Relaxed surfaces of K2Na2VMo3O12 (P4mm)

Miller indices refer to the conventional cell with roughly a = 5.5 Å, c = 7.7 Å. A slab's termination, or an adsorbate's site, needn't be the most stable one. Unless it was free, the lattice is the bulk crystal's, which may come from another functional.

A (001) slab (8 K, 12 Mo, 8 Na, 48 O and 4 V atoms), relaxed in r2SCAN with the first 40 atoms held:
80
Lattice="5.4542 0 0 0 10.9083 0 0 0 29.1127" pbc="T T F"
Na 2.727 0 11.537
Na 0 2.727 11.537
Na 2.727 5.454 11.537
Na 0 8.181 11.537
O 0 0 11.648
O 0 5.454 11.648
O 2.727 2.727 11.668
O 2.727 8.181 11.668
Mo 0 0 13.603
O 1.366 1.366 13.555
O 4.088 1.366 13.555
Mo 2.727 2.727 13.555
O 1.366 4.088 13.555
O 4.088 4.088 13.555
Mo 0 5.454 13.603
O 1.366 6.82 13.555
O 4.088 6.82 13.555
Mo 2.727 8.181 13.555
O 1.366 9.543 13.555
O 4.088 9.543 13.555
O 0 0 15.509
O 2.727 2.727 15.522
O 0 5.454 15.509
O 2.727 8.181 15.522
K 2.727 0 15.57
K 0 2.727 15.57
K 2.727 5.454 15.57
K 0 8.181 15.57
V 0 0 17.538
O 1.355 1.355 17.51
O 4.099 1.355 17.51
Mo 2.727 2.727 17.465
O 1.355 4.099 17.51
O 4.099 4.099 17.51
V 0 5.454 17.538
O 1.355 6.809 17.51
O 4.099 6.809 17.51
Mo 2.727 8.181 17.465
O 1.355 9.553 17.51
O 4.099 9.553 17.51
K 2.653 0.006 7.708
K 5.383 2.731 7.716
K 2.655 5.45 7.712
K 5.39 8.178 7.715
O 2.722 2.727 7.848
O 2.728 8.182 7.824
O 5.443 -0.001 7.973
O 5.448 5.455 7.98
Mo 2.604 8.182 9.625
V 5.276 0.012 9.672
Mo 2.589 2.727 9.652
V 5.274 5.444 9.681
O 4.047 1.332 9.782
O 1.319 1.388 9.776
O 1.317 4.06 9.78
O 4.042 4.126 9.783
O 1.352 6.844 9.772
O 4.064 6.801 9.781
O 1.345 9.517 9.768
O 4.06 9.568 9.78
Na 2.732 5.458 19.042
Na 0.009 8.202 19.04
Na 0.014 2.749 19.1
Na 2.761 10.831 19.071
O 5.367 5.52 19.462
O 2.79 8.121 19.469
O 0.056 10.857 19.452
O 2.583 2.876 19.666
O 3.878 1.071 21.299
Mo 5.438 5.609 21.259
Mo 2.77 8.149 21.307
Mo 0.028 10.718 21.259
Mo 2.589 2.334 21.427
O 1.273 6.851 21.429
O 1.512 9.532 21.4
O 4.263 9.305 21.468
O 0.494 4.004 21.698
O 3.872 6.484 21.694
O 1.137 1.287 21.893
O 3.139 3.478 22.548

A (112) slab (8 K, 12 Mo, 8 Na, 48 O and 4 V atoms), relaxed in r2SCAN with the first 32 atoms held:
80
Lattice="7.7133 0 0 0 10.9197 0 0 0 26.5497" pbc="T T F"
Na 1.928 6.726 11.813
Na 5.785 6.726 11.813
K 1.928 1.385 11.931
K 5.785 1.385 11.931
Mo 0 4.088 11.905
O 1.94 4.12 11.936
O 5.773 4.12 11.936
O 1.931 9.516 11.873
Mo 3.857 9.516 11.873
O 5.782 9.516 11.873
Mo 0 9.55 11.907
V 3.857 4.14 11.956
O 0 8.152 13.24
O 3.857 8.156 13.236
O 0 2.749 13.31
O 3.857 2.767 13.293
O 3.857 5.442 13.256
O 0 5.456 13.27
O 0 10.9 13.253
O 3.857 10.909 13.262
Na 1.928 4.002 14.543
Na 5.785 4.002 14.543
Mo 3.857 1.364 14.635
Mo 0 6.792 14.603
O 1.925 6.792 14.603
Mo 3.857 6.826 14.637
O 5.788 6.792 14.603
V 0 1.416 14.686
O 1.916 1.396 14.666
O 5.797 1.396 14.666
K 1.928 9.58 14.661
K 5.785 9.58 14.661
K 2.083 3.572 6.681
O 3.96 1.989 7.593
O 0.013 2.542 7.751
O 3.526 5.372 7.857
O 0.028 10.72 7.942
O 7.09 6.403 8.057
O 4.808 7.711 8.274
K 5.86 4.103 8.701
Mo 7.601 1.236 8.912
O 1.894 7.306 8.9
Mo 3.667 6.662 9.021
O 1.932 1.319 9.191
O 5.794 1.27 9.217
Na 5.805 9.577 9.226
Mo 3.74 1.518 9.256
Na 1.808 9.68 9.338
V 0.226 6.838 9.355
O 7.442 8.236 10.268
O 3.873 10.86 10.304
O 3.877 2.869 10.409
O 7.678 2.833 10.547
O 4.085 5.649 10.495
O 0.136 5.608 10.55
O 3.759 8.229 10.556
O 0.044 10.901 10.565
O 0.002 5.368 16.006
O 3.878 5.412 16.024
O 3.811 8.135 16.08
O 3.93 10.822 16.127
O 7.641 8.157 16.233
O 0.034 2.344 16.315
O 3.844 2.425 16.385
Na 5.801 1.395 17.088
Na 1.908 1.149 17.164
O 5.804 3.928 17.207
Mo 0.029 4.024 17.242
O 1.949 3.982 17.155
V 3.851 9.452 17.202
Mo 3.88 4.089 17.268
O 7.611 10.784 17.405
Mo 7.282 9.069 17.769
K 1.976 6.685 17.91
O 5.44 9.047 18.034
O 2.437 9.466 18.058
O 0.053 4.502 18.919
O 3.851 4.641 18.933
O 0.118 8.197 19.173
K 5.914 6.171 19.554

A (111) slab (8 K, 12 Mo, 8 Na, 48 O and 4 V atoms), relaxed in r2SCAN with the first 29 atoms held:
80
Lattice="7.7133 0 0 3.8567 8.6382 0 0 0 29.358" pbc="T T F"
O 7.713 0.807 12.081
O 5.797 5.208 12.118
V 7.713 5.234 12.131
O 9.63 5.208 12.118
K 1.928 2.612 12.978
K 5.785 2.612 12.978
O 3.857 6.897 12.961
O 7.713 6.88 12.952
O 7.713 4.353 13.833
Mo 3.857 8.586 13.804
O 5.782 8.586 13.804
Mo 7.713 8.629 13.825
O 9.645 8.586 13.804
O 3.857 4.342 13.855
Na 5.785 5.92 14.628
Na 9.642 5.92 14.628
O 3.857 1.697 14.676
O 7.713 1.708 14.682
Mo 7.713 3.446 15.549
O 3.857 7.726 15.526
O 7.713 7.724 15.532
O 1.94 3.486 15.569
V 3.857 3.512 15.582
O 5.773 3.486 15.569
K 1.928 0.89 16.429
K 5.785 0.89 16.429
O 3.857 5.158 16.403
O 7.713 5.175 16.412
Mo 7.713 6.864 17.255
O 8.154 6.243 7.381
K 1.942 4.056 7.495
O 3.097 6.445 7.728
O 5.719 7.061 8.479
O 3.775 2.625 8.7
O 7.763 2.61 8.665
Mo 7.516 7.032 8.763
V 3.958 7.08 8.945
O 4.196 0.026 9.189
K 5.752 4.279 9.202
O 7.411 0.004 9.45
O 7.715 6.064 10.245
Mo 3.889 1.85 10.252
Mo 7.765 1.913 10.256
O 3.894 6.068 10.332
O 1.919 1.553 10.363
O 5.787 1.855 10.412
O 7.776 3.495 11.207
O 3.8 3.444 11.25
Na 9.673 7.972 11.38
Na 5.755 7.89 11.524
O 3.87 0.753 12.013
Mo 3.829 5.142 12.169
Mo 3.862 6.866 17.228
O 3.886 2.645 17.302
O 5.789 6.817 17.305
O 9.635 6.856 17.336
O 7.697 2.704 17.407
Na 1.908 4.15 17.847
Na 5.788 4.173 17.84
O 0.058 0.017 18.126
O 7.667 8.601 18.236
V 7.711 1.567 18.905
Mo 3.886 1.701 18.989
O 5.843 1.69 18.954
O 1.92 1.943 18.986
O 3.849 6.154 19.114
O 7.654 5.865 19.338
O 4.274 3.582 19.829
K 9.608 7.869 20.125
K 5.765 8.051 20.061
O 7.749 1.187 20.593
Mo 3.923 5.136 20.604
O 3.826 1.23 20.754
Mo 7.405 5.531 21.139
Na 5.893 2.253 21.322
Na 1.752 2.555 21.296
O 2.335 5.135 21.352
O 5.538 5.787 21.385
O 7.546 3.832 21.616
O 8.022 6.783 22.133

A (100) slab (4 K, 6 Mo, 4 Na, 24 O and 2 V atoms), relaxed in r2SCAN with the first 16 atoms held:
40
Lattice="5.4542 0 0 0 7.7294 0 0 0 26.479" pbc="T T F"
K 2.727 0 11.879
V 0 1.968 11.879
Na 2.727 3.697 11.879
O 0 3.808 11.879
Mo 0 5.763 11.879
O 0 7.669 11.879
O 1.355 1.94 13.234
O 4.099 1.94 13.234
O 1.366 5.714 13.245
O 4.088 5.714 13.245
K 0 0 14.606
Mo 2.727 1.895 14.606
Na 0 3.697 14.606
O 2.727 3.827 14.606
Mo 2.727 5.715 14.606
O 2.727 7.682 14.606
O 3.185 1.899 7.626
O 3.23 5.746 7.611
K 5.293 7.692 8.371
Mo 2.681 5.715 9.244
Mo 2.699 1.871 9.284
O 2.574 3.814 9.342
O 2.642 7.673 9.291
Na 5.336 3.776 9.467
O 0.996 5.757 10.114
O 1.074 1.882 10.232
O 4.022 1.951 10.536
O 3.944 5.689 10.562
O 4.027 5.621 16.033
O 1.204 5.778 15.957
O 1.244 2.181 16.095
O 3.98 1.744 16.218
Na 2.752 3.858 17.06
V 5.37 2.167 17.216
Mo 0.121 5.464 17.456
O 4.829 3.759 17.801
K 2.563 7.718 18.27
O 1.543 5.132 18.436
O 4.872 6.729 18.356
O 0.264 1.309 18.532
